Relaxed surfaces of Ag2HgGeSe4 (I-4)

Miller indices refer to the conventional cell with roughly a = 6.1 Å, c = 11.3 Å. A slab's termination, or an adsorbate's site, needn't be the most stable one. Unless it was free, the lattice is the bulk crystal's, which may come from another functional.

A (101) slab (6 Ag, 3 Ge, 3 Hg and 12 Se atoms), relaxed in r2SCAN+rVV10 with the first 10 atoms held:
24
Lattice="6.0291 0 0 -3.0145 6.4979 0 0 0 29.6247" pbc="T T F"
Ag 3.015 2.55 11.743
Se 4.661 0.62 12.541
Hg 0 5.099 13.078
Se 1.412 2.972 13.823
Ge 0 1.151 14.413
Se -1.646 5.808 15.043
Ag 3.015 3.701 15.748
Se 4.617 1.703 16.246
Ag 0 6.251 17.084
Se 1.646 4.321 17.882
Se -1.477 3.297 7.311
Se 1.313 5.547 8.228
Hg 3.252 1.405 8.478
Ge -0.113 3.864 9.081
Se 1.166 1.995 9.934
Ag 2.74 6.297 10.204
Se -1.458 4.546 10.963
Hg -0.043 2.374 18.364
Se 1.348 0.15 19.118
Ge 2.997 4.813 19.788
Se 4.212 2.813 20.366
Ag 3.302 0.304 20.694
Ag 0.104 3.999 21.369
Se 2.066 5.422 21.886

A (101) slab (12 Ag, 6 Ge, 6 Hg and 24 Se atoms), relaxed in r2SCAN+rVV10 with the first 22 atoms held:
48
Lattice="6.0291 0 0 0 12.9959 0 0 0 30.4231" pbc="T T F"
Se 4.617 1.703 11.704
Se 1.603 8.201 11.704
Ag 0 6.251 12.541
Ag 3.015 12.749 12.541
Se 1.646 4.321 13.339
Se 4.661 10.819 13.339
Hg 0 2.302 13.876
Hg 3.015 8.8 13.876
Se 1.412 0.175 14.621
Se 4.427 6.673 14.621
Ge 3.015 4.852 15.212
Ge 0 11.35 15.212
Se 4.383 3.011 15.841
Se 1.368 9.509 15.841
Ag 3.015 0.904 16.547
Ag 0 7.402 16.547
Se 1.603 5.404 17.045
Se 4.617 11.902 17.045
Ag 0 3.454 17.882
Ag 3.015 9.951 17.882
Se 1.646 1.524 18.68
Se 4.661 8.022 18.68
Se 1.893 7.001 7.873
Se 4.847 0.276 7.971
Ag 3.08 1.928 8.486
Se 4.488 9.259 9.036
Se 1.004 3.093 9.117
Hg 0.03 6.032 9.134
Hg 3.291 11.554 9.292
Ge 6.019 1.098 9.881
Ge 2.976 7.636 9.87
Se 4.159 5.681 10.673
Se 1.238 12.187 10.671
Ag 2.711 3.379 11.093
Ag 5.786 9.981 11.157
Hg 2.835 6.263 19.394
Hg 5.912 12.665 19.412
Se 1.224 10.405 19.724
Se 4.308 3.984 19.775
Ge 2.983 2.17 20.564
Ge 5.923 8.606 20.664
Se 4.084 0.147 21.242
Ag 0.295 4.459 21.242
Ag 3.116 10.357 21.32
Se 1.327 6.849 21.378
Ag 5.993 1.522 22.057
Se 1.948 2.91 22.536
Se 4.912 9.271 22.597

A (001) slab (6 Ag, 3 Ge, 3 Hg and 12 Se atoms), relaxed in r2SCAN+rVV10 with the first 14 atoms held:
24
Lattice="6.0291 0 0 0 6.0291 0 0 0 31.6691" pbc="T T F"
Se 1.646 1.412 11.417
Se 4.383 4.617 11.417
Hg 0 0 12.956
Ag 3.015 3.015 12.956
Se 4.617 1.646 14.495
Se 1.412 4.383 14.495
Ag 3.015 0 15.835
Ge 0 3.015 15.835
Se 1.368 1.603 17.174
Se 4.661 4.427 17.174
Ag 0 0 18.713
Hg 3.015 3.015 18.713
Se 4.427 1.368 20.252
Se 1.603 4.661 20.252
Ag 0 0 8.561
Se 4.127 1.555 8.661
Se 1.902 4.475 8.661
Ag 0 3.015 9.853
Ge 3.015 0 10.033
Ge 3.015 0 21.576
Ag 0 3.015 21.642
Se 1.869 1.573 23.084
Se 4.16 4.456 23.084
Hg 0 0 23.258
